Relaxed structures from a DFT study of these cases:
- tris(acetylacetonato)ruthenium adsorbed on amorphous WO3 with 4.1 OH per nm² (a model of tungsten's native oxide)
- the reaction O-H* + Ru(acac)3 → O-Ru(acac)2* + Hacac (Ru(acac)3 = tris(acetylacetonato)ruthenium) on amorphous WO3 with 4.1 OH per nm² (a model of tungsten's native oxide)

They can include metastable forms and reference structures, such as a clean host or a free molecule. Learned potentials proposed many of the starting structures, and made any amorphous part.

A slab (C15H27O81RuW24, net moment 1 μB), relaxed in r2SCAN+rVV10 with the first 41 atoms held:
148
Lattice="13 0 0 -6.5 11.2583 0 0 0 35" pbc="T T F"
O 9.265 6.312 6
O 4.03 7.802 6.834
O 5.082 1.396 6.901
O 6.802 7.093 6.996
W 8.525 6.497 7.505
O 9.619 2.319 7.848
W 5.19 7.299 7.954
O -4.59 11.031 8.09
O 8.461 4.839 8.161
O -3.351 7.589 8.39
W 5.209 1.922 8.495
O -0.436 8.037 8.542
O 4.078 3.421 8.591
O 6.772 2.964 8.651
O 0 2.267 8.779
O 4.562 5.848 8.786
O 1.914 5.646 9.039
W 8.707 3.062 9.056
O 5.324 8.605 9.173
O 6.236 0.538 9.312
O -2.498 9.728 9.434
O 3.776 1.086 9.534
O 7.17 6.813 9.628
W -1.751 8.041 9.59
W 3.144 4.679 9.686
W -3.952 10.958 9.659
O -5.116 9.355 10.006
O -2.032 6.262 10.066
O 8.383 1.628 10.191
O 9.856 3.882 10.182
O 2.038 3.284 10.321
W 0.402 2.379 10.408
O 1.269 0.734 10.642
O -0.513 4.042 10.75
W 6.707 8.163 10.662
W 7.045 0.512 11.014
O 11.819 1.503 11.228
O 2.555 7.682 11.188
O 1.342 10.29 11.179
O 3.686 5.254 11.292
O -0.996 8.367 11.286
O 5.697 9.837 11.311
W -1.933 4.934 11.441
O 5.265 7.31 11.636
O 5.391 0.141 11.762
O -3.496 10.379 11.783
O 9.226 5.705 12.023
O 7.741 7.874 12.199
W 5.141 11.237 12.228
O -1.007 6.104 12.428
W 3.576 7.053 12.38
O 7.229 1.693 12.497
O 3.26 1.672 12.59
O 3.487 10.976 12.704
O 0.577 2.74 12.845
O 10.647 3.722 12.768
W 3.884 0.135 12.947
W -0.719 8.17 13.178
O -2.723 7.688 13.349
O 1.004 8.784 13.321
W 8.749 6.793 13.354
O 2.309 6.042 13.474
O 3.571 8.448 13.591
O -1.398 9.674 13.74
O 6.14 11.189 13.683
O 4.632 5.852 14.06
O 7.237 5.892 14.056
O 5.301 0.934 14.239
W 6.807 1.886 14.319
O 8.655 2.876 14.347
O 7.957 0.077 14.423
O 6.112 3.484 14.382
W 2.34 9.778 14.427
W 0.717 3.201 14.521
O 2.583 3.518 14.467
O -3.734 10.938 14.521
O 9.681 5.436 14.615
O 11.021 1.793 14.65
W 10.183 3.701 14.671
O -0.833 4.177 14.744
H -0.687 6.17 14.677
O -0.524 7.13 14.726
O 8.241 8.203 14.857
W 3.037 5.289 15.05
O 3.97 10.481 15.331
W 6.051 5.479 15.442
O 0.488 1.739 15.499
W 11.767 0.472 15.649
W -4.651 9.812 15.615
O 1.257 4.752 15.847
O 1.774 9.114 15.877
O 4.417 4.621 16.106
O 6.709 10.451 16.128
O 7.111 1.817 16.234
O 2.811 6.71 16.152
O 6.011 6.955 16.284
H 3.177 2.186 16.524
O 10.227 3.507 16.526
H 0.695 5.277 16.458
H 7.649 1.097 16.577
H 7.271 3.568 16.614
O 7.144 4.542 16.625
H -1.79 6.578 16.608
H 10.658 2.792 17.035
O -3.735 9.627 17.036
O 11.365 1.048 17.221
H 2.738 6.696 17.173
H 4.734 1.919 17.341
C 3.66 2.03 17.487
H -3.157 6.037 17.618
C -2.14 6.422 17.627
H 3.44 8.984 17.555
H 3.28 1.096 17.914
O 0.053 5.694 18.118
H -2.138 7.408 18.104
O 2.232 3.736 18.259
H 4.754 8.073 18.271
C 3.348 3.153 18.429
C -1.208 5.535 18.383
C 3.858 8.649 18.509
O 2.663 6.624 18.659
H 4.119 9.524 19.099
C 2.857 7.788 19.208
C -1.705 4.624 19.303
H 5.202 2.926 19.445
H 10.219 4.531 19.357
C 4.254 3.445 19.468
Ru 1.486 5.18 19.453
H 11.366 1.721 20.09
C -0.947 3.721 20.075
O 0.313 3.742 20.21
C 2.184 8.246 20.33
C 3.994 4.245 20.571
H 2.458 9.231 20.68
C 11.354 2.586 20.761
O 2.892 4.868 20.809
O 0.669 6.452 20.764
H 10.316 2.829 20.98
C 1.127 7.612 21.01
H 5.926 3.836 21.442
C 5.023 4.405 21.649
H -1.117 2.315 21.673
H 5.277 5.463 21.747
H -0.58 8.627 21.764
C 0.418 8.345 22.11
H 0.949 9.244 22.415
H 4.601 4.088 22.605
H 0.287 7.681 22.964

A slab (C15H27O81RuW24, net moment 1.3 μB), relaxed in r2SCAN+rVV10 with the first 41 atoms held:
148
Lattice="13 0 0 -6.5 11.2583 0 0 0 35" pbc="T T F"
O 9.265 6.312 6
O 4.03 7.802 6.834
O 5.082 1.396 6.901
O 6.802 7.093 6.996
W 8.525 6.497 7.505
O 9.619 2.319 7.848
W 5.19 7.299 7.954
O -4.59 11.031 8.09
O 8.461 4.839 8.161
O -3.351 7.589 8.39
W 5.209 1.922 8.495
O -0.436 8.037 8.542
O 4.078 3.421 8.591
O 6.772 2.964 8.651
O 0 2.267 8.779
O 4.562 5.848 8.786
O 1.914 5.646 9.039
W 8.707 3.062 9.056
O 5.324 8.605 9.173
O 6.236 0.538 9.312
O -2.498 9.728 9.434
O 3.776 1.086 9.534
O 7.17 6.813 9.628
W -1.751 8.041 9.59
W 3.144 4.679 9.686
W -3.952 10.958 9.659
O -5.116 9.355 10.006
O -2.032 6.262 10.066
O 8.383 1.628 10.191
O 9.856 3.882 10.182
O 2.038 3.284 10.321
W 0.402 2.379 10.408
O 1.269 0.734 10.642
O -0.513 4.042 10.75
W 6.707 8.163 10.662
W 7.045 0.512 11.014
O 11.819 1.503 11.228
O 2.555 7.682 11.188
O 1.342 10.29 11.179
O 3.686 5.254 11.292
O -0.996 8.367 11.286
O 5.689 9.843 11.304
W -1.925 4.939 11.435
O 5.268 7.313 11.647
O 5.393 0.142 11.768
O -3.492 10.37 11.789
O 9.235 5.707 12.021
O 7.75 7.873 12.197
W 5.137 11.239 12.223
O -0.996 6.108 12.426
W 3.57 7.039 12.378
O 7.227 1.703 12.499
O 3.256 1.656 12.613
O 3.478 10.978 12.71
O 0.56 2.718 12.829
O 10.658 3.726 12.77
W 3.89 0.119 12.954
W -0.703 8.17 13.173
W 8.76 6.796 13.35
O 1.017 8.804 13.298
O -2.708 7.686 13.357
O 2.309 6.08 13.502
O 3.582 8.469 13.574
O -1.385 9.669 13.744
O 6.142 11.181 13.671
O 7.251 5.873 14.047
O 4.622 5.846 14.078
O 5.312 0.93 14.247
W 6.804 1.902 14.317
O 8.657 2.895 14.345
O 7.964 0.078 14.416
O 6.086 3.489 14.397
O 2.57 3.59 14.357
W 2.371 9.801 14.385
W 0.725 3.201 14.498
O -3.718 10.913 14.534
O 11.047 1.809 14.636
O 9.696 5.444 14.619
W 10.192 3.709 14.66
O -0.795 4.204 14.733
H -0.625 6.173 14.687
O -0.476 7.137 14.724
O 8.231 8.193 14.843
W 3.019 5.298 15.097
O 3.971 10.507 15.323
W 6.051 5.507 15.426
O 0.517 1.73 15.472
W 11.788 0.486 15.641
W -4.653 9.792 15.616
O 1.789 9.082 15.833
O 1.322 4.656 15.95
O 2.739 6.78 16.121
H 2.128 7.561 16.127
O 6.711 10.451 16.121
O 7.13 1.822 16.227
O 4.388 4.685 16.157
O 6.042 6.998 16.237
H 3.237 2 16.283
O 10.253 3.511 16.511
H 7.696 1.119 16.564
H 7.227 3.585 16.634
O 7.111 4.559 16.631
H 0.813 5.075 16.69
H -1.561 6.338 16.703
H 4.83 1.747 17.038
H 10.688 2.806 17.029
O -3.746 9.581 17.04
O 11.389 1.071 17.208
C 3.753 1.714 17.197
H 3.491 0.679 17.44
C -1.887 6.268 17.74
H -2.955 6.066 17.77
H 4.061 7.909 17.867
O 2.209 3.146 18.25
H -1.692 7.247 18.189
C 3.351 2.596 18.336
O 0.186 5.264 18.256
C -1.097 5.239 18.476
O 2.9 5.742 18.949
H 5.15 6.986 18.866
C 4.275 7.637 18.903
C -1.728 4.342 19.323
H 5.164 2.191 19.368
C 4.211 2.696 19.448
H 10.192 4.39 19.353
C 3.115 6.888 19.478
H 4.506 8.535 19.472
Ru 1.507 4.478 19.581
H 10.984 1.383 19.923
C -1.114 3.291 20.036
O 0.133 3.135 20.179
C 2.359 7.459 20.51
C 11.028 2.216 20.631
C 3.892 3.263 20.672
H 10.013 2.564 20.814
H 2.66 8.444 20.838
O 0.759 5.74 20.926
O 2.792 3.87 20.956
C 1.254 6.897 21.156
H 11.476 1.849 21.554
H 5.761 2.647 21.556
C 4.845 3.167 21.825
H -0.503 7.812 21.93
H 5.086 4.173 22.176
C 0.538 7.669 22.225
H 0.996 8.638 22.408
H 4.361 2.647 22.653
H 0.533 7.087 23.148

A slab (C15H27O81RuW24, net moment 1 μB), relaxed in r2SCAN+rVV10 with the first 41 atoms held:
148
Lattice="13 0 0 -6.5 11.2583 0 0 0 35" pbc="T T F"
O 9.265 6.312 6
O 4.03 7.802 6.834
O 5.082 1.396 6.901
O 6.802 7.093 6.996
W 8.525 6.497 7.505
O 9.619 2.319 7.848
W 5.19 7.299 7.954
O -4.59 11.031 8.09
O 8.461 4.839 8.161
O -3.351 7.589 8.39
W 5.209 1.922 8.495
O -0.436 8.037 8.542
O 4.078 3.421 8.591
O 6.772 2.964 8.651
O 0 2.267 8.779
O 4.562 5.848 8.786
O 1.914 5.646 9.039
W 8.707 3.062 9.056
O 5.324 8.605 9.173
O 6.236 0.538 9.312
O -2.498 9.728 9.434
O 3.776 1.086 9.534
O 7.17 6.813 9.628
W -1.751 8.041 9.59
W 3.144 4.679 9.686
W -3.952 10.958 9.659
O -5.116 9.355 10.006
O -2.032 6.262 10.066
O 8.383 1.628 10.191
O 9.856 3.882 10.182
O 2.038 3.284 10.321
W 0.402 2.379 10.408
O 1.269 0.734 10.642
O -0.513 4.042 10.75
W 6.707 8.163 10.662
W 7.045 0.512 11.014
O 11.819 1.503 11.228
O 2.555 7.682 11.188
O 1.342 10.29 11.179
O 3.686 5.254 11.292
O -0.996 8.367 11.286
O 5.7 9.836 11.325
W -1.925 4.935 11.442
O 5.374 0.178 11.749
O 5.279 7.302 11.653
O -3.506 10.391 11.787
O 9.243 5.721 12.032
O 7.758 7.882 12.199
W 5.138 11.239 12.231
O -1 6.11 12.436
W 3.577 7.029 12.364
O 7.23 1.678 12.513
O 3.246 1.684 12.649
O 3.488 10.957 12.721
O 10.645 3.737 12.786
W 3.885 0.137 12.948
O 0.627 2.849 12.878
W -0.717 8.155 13.169
W 8.742 6.799 13.357
O -2.709 7.674 13.43
O 0.997 8.68 13.376
O 2.392 5.984 13.46
O 3.563 8.434 13.594
O -1.387 9.686 13.66
O 6.135 11.217 13.687
O 7.257 5.852 14.039
O 4.671 5.83 14.109
O 5.31 0.905 14.253
W 6.803 1.879 14.331
O 8.617 2.893 14.325
O 7.963 0.018 14.419
O 6.071 3.459 14.424
W 2.401 9.764 14.459
O -3.713 10.904 14.533
W 0.719 3.265 14.557
O 10.944 1.757 14.68
O 2.611 3.504 14.716
W 10.151 3.702 14.684
O 9.689 5.45 14.654
O -0.908 4.072 14.822
O -0.564 7.143 14.815
O 8.196 8.198 14.838
H -1.363 6.621 14.991
W 3.105 5.295 15.111
H 0.502 5.82 15.382
O 3.982 10.449 15.354
O 0.437 1.78 15.505
O 1.121 5.064 15.517
W 6.114 5.475 15.478
W -4.65 9.791 15.618
W 11.773 0.491 15.664
O 1.783 9.054 15.893
O 2.879 6.786 16.139
O 6.728 10.474 16.134
O 7.139 1.78 16.232
O 4.472 4.702 16.211
H 3.973 2.225 16.337
O 6.131 6.968 16.283
H 2.178 7.459 16.278
O 10.132 3.488 16.545
H 7.682 1.062 16.574
H 7.329 3.544 16.634
O 7.215 4.519 16.626
H 2.45 1.499 16.814
O -3.73 9.559 17.031
H 10.629 2.824 17.056
O 11.369 1.037 17.242
C 3.451 1.749 17.169
H -2.258 5.955 17.175
H -1.001 7.237 17.218
H 3.981 0.841 17.449
H 4.209 8.389 17.477
C -1.549 6.501 17.802
O 2.574 3.724 18.105
C 3.336 2.707 18.311
O 0.638 5.856 18.405
C -0.603 5.559 18.486
H -2.142 7.03 18.553
C 4.289 8.503 18.559
H 5.292 8.161 18.822
H 4.178 9.55 18.832
O 3.338 6.394 18.952
H -2.202 4.312 19.08
C -1.133 4.453 19.164
C 3.277 7.632 19.238
H 4.662 1.554 19.478
C 4.053 2.446 19.478
Ru 2.035 5.007 19.559
C -0.43 3.524 19.933
H -0.796 1.437 19.971
O 0.818 3.581 20.214
C 2.376 8.193 20.16
H 2.424 9.263 20.304
H 10.783 2.405 20.389
C -1.138 2.331 20.499
C 4.103 3.246 20.627
O 3.437 4.312 20.812
O 1.37 6.204 20.995
C 1.521 7.479 20.994
H 5.552 1.947 21.564
H -0.876 2.214 21.551
C 5.015 2.872 21.758
H 5.73 3.68 21.922
H -0.351 7.978 21.867
C 0.707 8.19 22.033
H 0.868 9.265 22.015
H 4.429 2.771 22.673
H 0.96 7.801 23.02

A slab (C15H27O81RuW24, net moment 1 μB), relaxed in r2SCAN+rVV10 with the first 41 atoms held:
148
Lattice="13 0 0 -6.5 11.2583 0 0 0 35" pbc="T T F"
O 9.265 6.312 6
O 4.03 7.802 6.834
O 5.082 1.396 6.901
O 6.802 7.093 6.996
W 8.525 6.497 7.505
O 9.619 2.319 7.848
W 5.19 7.299 7.954
O -4.59 11.031 8.09
O 8.461 4.839 8.161
O -3.351 7.589 8.39
W 5.209 1.922 8.495
O -0.436 8.037 8.542
O 4.078 3.421 8.591
O 6.772 2.964 8.651
O 0 2.267 8.779
O 4.562 5.848 8.786
O 1.914 5.646 9.039
W 8.707 3.062 9.056
O 5.324 8.605 9.173
O 6.236 0.538 9.312
O -2.498 9.728 9.434
O 3.776 1.086 9.534
O 7.17 6.813 9.628
W -1.751 8.041 9.59
W 3.144 4.679 9.686
W -3.952 10.958 9.659
O -5.116 9.355 10.006
O -2.032 6.262 10.066
O 8.383 1.628 10.191
O 9.856 3.882 10.182
O 2.038 3.284 10.321
W 0.402 2.379 10.408
O 1.269 0.734 10.642
O -0.513 4.042 10.75
W 6.707 8.163 10.662
W 7.045 0.512 11.014
O 11.819 1.503 11.228
O 2.555 7.682 11.188
O 1.342 10.29 11.179
O 3.686 5.254 11.292
O -0.996 8.367 11.286
O 5.678 9.839 11.302
W -1.921 4.941 11.43
O 5.263 7.307 11.648
O 5.391 0.155 11.769
O -3.491 10.364 11.785
O 9.237 5.713 12.019
O 7.739 7.867 12.201
W 5.129 11.238 12.218
O -0.997 6.112 12.428
W 3.576 7.028 12.365
O 7.247 1.685 12.518
O 3.249 1.651 12.625
O 3.469 10.969 12.72
O 0.587 2.713 12.808
O 10.649 3.732 12.77
W 3.887 0.112 12.951
W -0.698 8.169 13.172
W 8.764 6.798 13.35
O 1.023 8.788 13.303
O -2.713 7.697 13.358
O 2.318 6.071 13.537
O 3.592 8.454 13.569
O -1.374 9.675 13.732
O 6.145 11.184 13.654
O 7.26 5.851 14.049
O 4.627 5.837 14.096
O 5.307 0.927 14.254
W 6.805 1.883 14.33
O 7.952 0.052 14.439
O 8.669 2.886 14.394
O 6.096 3.477 14.404
O 2.581 3.57 14.409
W 2.394 9.797 14.372
W 0.732 3.194 14.475
O -3.723 10.888 14.522
O 11.07 1.824 14.611
O 9.708 5.447 14.617
W 10.204 3.711 14.661
O -0.762 4.225 14.7
H -0.737 6.198 14.701
O -0.499 7.143 14.738
O 8.204 8.191 14.831
W 3.036 5.294 15.108
O 3.982 10.518 15.305
W 6.077 5.48 15.429
O 0.521 1.728 15.457
W 11.8 0.499 15.635
W -4.657 9.782 15.618
O 1.857 9.038 15.824
O 1.323 4.612 16.011
H 2.229 7.594 16.114
O 6.704 10.452 16.115
O 7.11 1.801 16.243
O 4.404 4.672 16.168
O 2.734 6.732 16.197
O 6.07 6.967 16.25
H 2.899 1.66 16.326
H 0.713 5.229 16.432
O 10.344 3.552 16.518
H 7.656 1.09 16.594
H 7.229 3.551 16.642
O 7.12 4.527 16.646
H 4.212 0.602 16.835
H 10.733 2.781 16.984
O -3.716 9.536 17.011
C 3.659 1.512 17.09
H 4.359 2.344 17.081
O 11.355 1.112 17.174
H 4.576 8.945 17.255
C 4.627 8.704 18.319
O 1.878 0.757 18.427
C 3.024 1.326 18.43
H 4.512 7.627 18.416
H 3.805 9.223 18.815
H 6.796 7.255 18.889
C 5.927 9.185 18.882
H -2.935 7.849 19.03
O 6 10.455 19.041
C 6.96 8.288 19.161
H 10.033 2.636 19.321
H 4.663 2.253 19.395
H 8.915 6.59 19.515
C 3.717 1.758 19.566
H -1.616 3.751 19.55
C -4.785 8.62 19.684
C -3.709 7.582 19.754
O -0.239 1.762 19.947
C 10.769 3.001 20.043
Ru 0.905 0.128 20.07
O -4.436 9.777 20.106
C 11.616 1.849 20.493
H -3.252 7.586 20.744
C 3.285 1.64 20.887
H 10.223 3.449 20.873
O 2.202 1.084 21.265
C 11.112 0.968 21.465
H 4.99 2.733 21.635
O 6.46 10.741 21.694
H 10.13 1.19 21.859
C 4.117 2.2 22.002
C 5.293 11.154 22.034
H 3.505 2.872 22.606
H 4.437 1.385 22.654
H 4.632 9.327 22.895
C 4.679 10.383 23.164
H 3.683 10.741 23.413
H 5.322 10.46 24.043

A slab (C15H27O81RuW24, net moment 1 μB), relaxed in r2SCAN+rVV10 with the first 41 atoms held:
148
Lattice="13 0 0 -6.5 11.2583 0 0 0 35" pbc="T T F"
O 9.265 6.312 6
O 4.03 7.802 6.834
O 5.082 1.396 6.901
O 6.802 7.093 6.996
W 8.525 6.497 7.505
O 9.619 2.319 7.848
W 5.19 7.299 7.954
O -4.59 11.031 8.09
O 8.461 4.839 8.161
O -3.351 7.589 8.39
W 5.209 1.922 8.495
O -0.436 8.037 8.542
O 4.078 3.421 8.591
O 6.772 2.964 8.651
O 0 2.267 8.779
O 4.562 5.848 8.786
O 1.914 5.646 9.039
W 8.707 3.062 9.056
O 5.324 8.605 9.173
O 6.236 0.538 9.312
O -2.498 9.728 9.434
O 3.776 1.086 9.534
O 7.17 6.813 9.628
W -1.751 8.041 9.59
W 3.144 4.679 9.686
W -3.952 10.958 9.659
O -5.116 9.355 10.006
O -2.032 6.262 10.066
O 8.383 1.628 10.191
O 9.856 3.882 10.182
O 2.038 3.284 10.321
W 0.402 2.379 10.408
O 1.269 0.734 10.642
O -0.513 4.042 10.75
W 6.707 8.163 10.662
W 7.045 0.512 11.014
O 11.819 1.503 11.228
O 2.555 7.682 11.188
O 1.342 10.29 11.179
O 3.686 5.254 11.292
O -0.996 8.367 11.286
O 5.661 9.822 11.291
W -1.925 4.944 11.443
O 5.26 7.299 11.637
O 5.393 0.158 11.765
O -3.483 10.354 11.752
O 9.235 5.705 12.026
O 7.733 7.84 12.216
W 5.102 11.233 12.189
O -0.99 6.108 12.425
W 3.577 7.056 12.377
O 7.253 1.693 12.511
O 3.231 1.626 12.635
O 0.571 2.677 12.749
O 10.649 3.71 12.746
O 3.441 11 12.711
W 3.864 0.083 12.956
W -0.675 8.194 13.177
O -2.699 7.692 13.336
O 1.028 8.822 13.314
W 8.796 6.779 13.382
O 2.291 6.123 13.526
O 3.603 8.492 13.552
O 6.125 11.225 13.605
O -1.382 9.691 13.726
O 4.591 5.875 14.112
O 7.253 5.916 14.133
O 5.295 0.938 14.224
W 6.789 1.9 14.313
O 2.539 3.629 14.271
O 8.677 2.828 14.426
W 0.72 3.173 14.414
O 6.088 3.499 14.371
W 2.441 9.861 14.395
O 7.943 0.077 14.461
O -3.813 10.846 14.464
O 11.17 1.884 14.647
O 9.724 5.379 14.573
W 10.246 3.601 14.656
O -0.704 4.274 14.65
H -0.728 6.21 14.696
O -0.497 7.159 14.734
O -4.637 8.213 14.944
W 2.975 5.302 15.086
O 4.011 10.571 15.282
O 0.611 1.702 15.416
W 6.027 5.499 15.45
W 11.984 0.414 15.646
H 3.261 1.726 15.761
O 1.891 9.059 15.822
W -4.293 9.724 15.825
O 6.788 10.414 16.001
O 1.373 4.47 16.065
O 4.334 4.668 16.143
H 2.14 7.595 16.072
O 7.037 1.817 16.241
O 2.586 6.702 16.198
O 5.991 6.948 16.335
O -2.719 9.471 16.446
O 10.393 3.577 16.535
H 0.768 5.062 16.525
H 4.425 0.764 16.645
H 7.642 1.155 16.59
H 7.102 3.501 16.635
H -3.69 6.553 16.601
C 3.705 1.579 16.747
O 7.007 4.482 16.664
H 4.218 2.492 17.035
H 10.786 2.795 16.974
H 4.196 8.572 17.138
O 11.55 1.076 17.174
O 2.1 0.028 17.538
C 2.676 1.189 17.736
C 9.203 6.462 17.684
H 8.228 6.006 17.858
O -4.711 8.623 17.949
H -3.013 5.803 18.049
H 3.539 9.944 18.024
C 3.972 8.951 18.138
C -3.75 7.798 18.318
H 3.262 8.273 18.606
O 5.977 10.05 18.612
C 2.357 2.017 18.794
H 2.821 2.993 18.776
C 5.262 9.036 18.882
Ru -5.109 10.225 19.134
C -2.736 8.117 19.199
H -1.996 7.343 19.354
H -0.4 9.88 19.606
C 5.603 8.039 19.815
C -2.447 9.368 19.785
O -3.223 10.369 19.823
C 1.461 1.764 19.859
H 4.906 7.222 19.941
O 0.958 0.643 20.16
H 0.057 3.264 20.367
C -1.094 9.575 20.395
C 1.029 2.91 20.724
H 1.731 3.74 20.678
C 6.693 8.094 20.667
O 7.594 9.018 20.657
H -0.708 8.657 20.835
H -1.135 10.367 21.14
H 7.866 6.585 21.589
H 6.113 6.306 21.721
C 6.894 7.062 21.733
H 0.901 2.576 21.752
H 6.918 7.546 22.711

A slab (C15H27O81RuW24, net moment 1 μB), relaxed in r2SCAN+rVV10 with the first 41 atoms held:
148
Lattice="13 0 0 -6.5 11.2583 0 0 0 35" pbc="T T F"
O 9.265 6.312 6
O 4.03 7.802 6.834
O 5.082 1.396 6.901
O 6.802 7.093 6.996
W 8.525 6.497 7.505
O 9.619 2.319 7.848
W 5.19 7.299 7.954
O -4.59 11.031 8.09
O 8.461 4.839 8.161
O -3.351 7.589 8.39
W 5.209 1.922 8.495
O -0.436 8.037 8.542
O 4.078 3.421 8.591
O 6.772 2.964 8.651
O 0 2.267 8.779
O 4.562 5.848 8.786
O 1.914 5.646 9.039
W 8.707 3.062 9.056
O 5.324 8.605 9.173
O 6.236 0.538 9.312
O -2.498 9.728 9.434
O 3.776 1.086 9.534
O 7.17 6.813 9.628
W -1.751 8.041 9.59
W 3.144 4.679 9.686
W -3.952 10.958 9.659
O -5.116 9.355 10.006
O -2.032 6.262 10.066
O 8.383 1.628 10.191
O 9.856 3.882 10.182
O 2.038 3.284 10.321
W 0.402 2.379 10.408
O 1.269 0.734 10.642
O -0.513 4.042 10.75
W 6.707 8.163 10.662
W 7.045 0.512 11.014
O 11.819 1.503 11.228
O 2.555 7.682 11.188
O 1.342 10.29 11.179
O 3.686 5.254 11.292
O -0.996 8.367 11.286
O 5.669 9.831 11.299
W -1.932 4.934 11.453
O 5.259 7.304 11.639
O 5.395 0.162 11.765
O -3.483 10.379 11.785
O 9.227 5.718 11.994
O 7.732 7.872 12.199
W 5.11 11.234 12.205
O -0.992 6.108 12.414
W 3.573 7.049 12.382
O 7.272 1.678 12.519
O 3.244 1.666 12.603
O 3.448 10.997 12.709
O 0.555 2.705 12.82
O 10.638 3.757 12.805
W 3.887 0.136 12.954
W -0.69 8.194 13.16
W 8.788 6.794 13.348
O -2.7 7.712 13.303
O 1.027 8.829 13.289
O 2.299 6.106 13.538
O 3.595 8.485 13.556
O 6.114 11.212 13.643
O -1.374 9.687 13.753
O 4.602 5.866 14.089
O 7.245 5.904 14.051
O 5.31 0.96 14.22
W 6.809 1.917 14.324
O 2.547 3.602 14.35
O 6.112 3.513 14.355
W 2.388 9.822 14.385
O 7.955 0.079 14.471
O 8.673 2.908 14.473
W 0.719 3.194 14.486
O -3.702 10.93 14.534
O 9.703 5.486 14.575
O 11.045 1.863 14.734
W 10.215 3.733 14.742
O -0.762 4.243 14.715
H -0.64 6.172 14.66
O -0.465 7.133 14.678
O -4.701 8.184 14.866
W 3.003 5.308 15.114
O 3.981 10.513 15.287
W 6.05 5.526 15.416
O 0.515 1.72 15.464
W -4.609 9.79 15.624
W 11.81 0.48 15.659
O 1.832 9.04 15.819
O 1.345 4.59 16.034
O 4.389 4.66 16.126
H 2.236 7.609 16.134
O 6.74 10.424 16.07
O 7.011 1.82 16.248
O 2.737 6.745 16.205
O 6.019 7.002 16.252
H 7.431 1.043 16.628
H 2.604 1.767 16.56
H 7.155 3.581 16.642
O 10.325 3.736 16.554
O 7.076 4.558 16.641
H 0.791 5.049 16.703
H -1.637 7.15 16.789
H 0.026 7.633 17.066
O -3.713 9.623 17.063
O 11.44 0.884 17.266
H 4.166 2.246 17.266
C 3.145 1.945 17.489
H 10.763 3.554 17.458
C -0.937 7.498 17.554
H -1.302 8.453 17.924
H 3.165 0.995 18.032
H 9.187 1.763 17.98
C 2.428 2.959 18.329
O -0.17 5.414 18.346
O 1.168 2.813 18.43
C -0.85 6.475 18.634
H 4.226 4.022 18.722
H 8.631 3.216 18.797
O -1.763 3.211 18.883
C 9.091 2.237 18.959
C 3.18 3.951 18.984
C 10.459 2.402 19.539
H 8.453 1.63 19.596
Ru -0.018 3.885 19.665
C -1.528 6.725 19.829
H -2.043 7.674 19.877
C 2.72 4.792 19.987
H 4.647 5.733 20.207
H 3.245 6.796 20.437
O 1.536 4.779 20.491
C 3.641 5.793 20.614
C 10.825 1.695 20.669
O 0.105 2.338 20.935
C -1.646 5.902 20.952
H 10.074 1.04 21.087
O -1.133 4.743 21.079
C -0.896 1.639 21.266
H 3.667 5.642 21.695
H -2.912 7.329 21.966
C -2.431 6.37 22.142
H 0.362 0.312 22.355
C 12.337 0.677 22.393
H -3.185 5.624 22.395
H 5.139 11.101 22.37
H -1.762 6.455 23.001
H 12.209 1.209 23.339
